Relaxed structures from a DFT study of Ir(C2H4)F5 adsorbed on Ir(111)

They can include metastable forms and reference structures, such as a clean host or a free molecule. Learned potentials proposed many of the starting structures, and made any amorphous part.

A slab (C2F5H4Ir97, net moment 0.3 μB), relaxed in rev-vdW-DF2 with the first 64 atoms held:
108
Lattice="10.9144 0 0 -5.4572 9.4522 0 0 0 30" pbc="T T F"
Ir 1.364 0.788 6
Ir 4.093 0.788 6
Ir 6.822 0.788 6
Ir 9.55 0.788 6
Ir 0 3.151 6
Ir 2.729 3.151 6
Ir 5.457 3.151 6
Ir 8.186 3.151 6
Ir -1.364 5.514 6
Ir 1.364 5.514 6
Ir 4.093 5.514 6
Ir 6.822 5.514 6
Ir -2.729 7.877 6
Ir 0 7.877 6
Ir 2.729 7.877 6
Ir 5.457 7.877 6
Ir 0 0 8.228
Ir 2.729 0 8.228
Ir 5.457 0 8.228
Ir 8.186 0 8.228
Ir -1.364 2.363 8.228
Ir 1.364 2.363 8.228
Ir 4.093 2.363 8.228
Ir 6.822 2.363 8.228
Ir -2.729 4.726 8.228
Ir 0 4.726 8.228
Ir 2.729 4.726 8.228
Ir 5.457 4.726 8.228
Ir -4.093 7.089 8.228
Ir -1.364 7.089 8.228
Ir 1.364 7.089 8.228
Ir 4.093 7.089 8.228
Ir 0 1.575 10.456
Ir 2.729 1.575 10.456
Ir 5.457 1.575 10.456
Ir 8.186 1.575 10.456
Ir -1.364 3.938 10.456
Ir 1.364 3.938 10.456
Ir 4.093 3.938 10.456
Ir 6.822 3.938 10.456
Ir -2.729 6.301 10.456
Ir 0 6.301 10.456
Ir 2.729 6.301 10.456
Ir 5.457 6.301 10.456
Ir -4.093 8.665 10.456
Ir -1.364 8.665 10.456
Ir 1.364 8.665 10.456
Ir 4.093 8.665 10.456
Ir 1.364 0.788 12.684
Ir 4.093 0.788 12.684
Ir 6.822 0.788 12.684
Ir 9.55 0.788 12.684
Ir 0 3.151 12.684
Ir 2.729 3.151 12.684
Ir 5.457 3.151 12.684
Ir 8.186 3.151 12.684
Ir -1.364 5.514 12.684
Ir 1.364 5.514 12.684
Ir 4.093 5.514 12.684
Ir 6.822 5.514 12.684
Ir -2.729 7.877 12.684
Ir 0 7.877 12.684
Ir 2.729 7.877 12.684
Ir 5.457 7.877 12.684
Ir -1.359 2.359 14.894
Ir 1.367 2.357 14.893
Ir 4.098 2.361 14.885
Ir 6.826 2.361 14.89
Ir -2.726 4.726 14.893
Ir 0.004 4.723 14.896
Ir 2.735 4.726 14.892
Ir 5.463 4.738 14.916
Ir -1.363 7.087 14.893
Ir 1.369 7.086 14.893
Ir 4.104 7.091 14.935
Ir 6.818 7.091 14.937
Ir -2.735 9.442 14.912
Ir 2.746 9.443 14.921
Ir 5.461 9.44 14.941
Ir 0.005 9.451 14.888
Ir 0.011 1.606 17.074
Ir 2.748 1.586 17.071
Ir 5.467 1.57 17.074
Ir 8.188 1.588 17.074
Ir -1.351 3.931 17.082
Ir 1.377 3.93 17.08
Ir 4.095 3.918 17.072
Ir 6.843 3.916 17.074
Ir -2.683 6.274 17.073
Ir 0.011 6.294 17.081
Ir 2.706 6.274 17.069
Ir 5.469 6.269 17.118
Ir -4.055 8.671 17.114
Ir -1.332 8.658 17.071
Ir 1.354 8.657 17.072
Ir 4.081 8.67 17.124
F 4.028 8.613 19.214
F -3.966 8.675 19.247
F 5.412 6.248 19.266
Ir 5.532 7.893 20.462
H -3.166 6.401 20.573
F 10.784 0.163 21.28
C 6.963 6.581 21.314
F 4.189 7.13 21.599
H 6.427 5.7 21.673
H -3.227 8.553 21.885
C -3.982 7.781 22.045
H 6.366 7.845 22.975

A slab (C2F5H4Ir97, net moment 0.4 μB), relaxed in rev-vdW-DF2 with the first 64 atoms held:
108
Lattice="10.9144 0 0 -5.4572 9.4522 0 0 0 30" pbc="T T F"
Ir 1.364 0.788 6
Ir 4.093 0.788 6
Ir 6.822 0.788 6
Ir 9.55 0.788 6
Ir 0 3.151 6
Ir 2.729 3.151 6
Ir 5.457 3.151 6
Ir 8.186 3.151 6
Ir -1.364 5.514 6
Ir 1.364 5.514 6
Ir 4.093 5.514 6
Ir 6.822 5.514 6
Ir -2.729 7.877 6
Ir 0 7.877 6
Ir 2.729 7.877 6
Ir 5.457 7.877 6
Ir 0 0 8.228
Ir 2.729 0 8.228
Ir 5.457 0 8.228
Ir 8.186 0 8.228
Ir -1.364 2.363 8.228
Ir 1.364 2.363 8.228
Ir 4.093 2.363 8.228
Ir 6.822 2.363 8.228
Ir -2.729 4.726 8.228
Ir 0 4.726 8.228
Ir 2.729 4.726 8.228
Ir 5.457 4.726 8.228
Ir -4.093 7.089 8.228
Ir -1.364 7.089 8.228
Ir 1.364 7.089 8.228
Ir 4.093 7.089 8.228
Ir 0 1.575 10.456
Ir 2.729 1.575 10.456
Ir 5.457 1.575 10.456
Ir 8.186 1.575 10.456
Ir -1.364 3.938 10.456
Ir 1.364 3.938 10.456
Ir 4.093 3.938 10.456
Ir 6.822 3.938 10.456
Ir -2.729 6.301 10.456
Ir 0 6.301 10.456
Ir 2.729 6.301 10.456
Ir 5.457 6.301 10.456
Ir -4.093 8.665 10.456
Ir -1.364 8.665 10.456
Ir 1.364 8.665 10.456
Ir 4.093 8.665 10.456
Ir 1.364 0.788 12.684
Ir 4.093 0.788 12.684
Ir 6.822 0.788 12.684
Ir 9.55 0.788 12.684
Ir 0 3.151 12.684
Ir 2.729 3.151 12.684
Ir 5.457 3.151 12.684
Ir 8.186 3.151 12.684
Ir -1.364 5.514 12.684
Ir 1.364 5.514 12.684
Ir 4.093 5.514 12.684
Ir 6.822 5.514 12.684
Ir -2.729 7.877 12.684
Ir 0 7.877 12.684
Ir 2.729 7.877 12.684
Ir 5.457 7.877 12.684
Ir -1.358 2.358 14.889
Ir 1.378 2.353 14.916
Ir 4.087 2.351 14.917
Ir 6.822 2.356 14.888
Ir -2.724 4.728 14.887
Ir 0.003 4.724 14.89
Ir 2.733 4.723 14.897
Ir 5.462 4.723 14.889
Ir -4.085 7.1 14.915
Ir -1.362 7.101 14.918
Ir 1.367 7.087 14.897
Ir 4.098 7.087 14.896
Ir -5.438 9.444 14.921
Ir -0.011 9.443 14.923
Ir 2.731 9.45 14.892
Ir -2.723 9.45 14.944
Ir -0.021 1.587 17.071
Ir 2.738 1.606 17.113
Ir 5.498 1.585 17.072
Ir 8.195 1.571 17.076
Ir -1.356 3.931 17.076
Ir 4.113 3.949 17.074
Ir 6.833 3.931 17.076
Ir 1.368 3.95 17.074
Ir -2.718 6.258 17.067
Ir 0.023 6.275 17.073
Ir 2.742 6.294 17.082
Ir 5.459 6.28 17.074
Ir -4.112 8.645 17.119
Ir -1.324 8.641 17.122
Ir 1.398 8.656 17.076
Ir 4.086 8.655 17.076
F 2.688 1.664 19.248
F -1.344 8.563 19.211
F -4.079 8.578 19.269
Ir 2.743 0.05 20.467
H 0.319 1.172 20.598
C 0.892 0.608 21.339
F 4.337 0.741 21.276
F -2.687 7.956 21.603
H -5.033 9.151 21.722
H 2.212 2.26 21.859
C 1.946 1.217 22.043
H 2.31 0.783 22.975
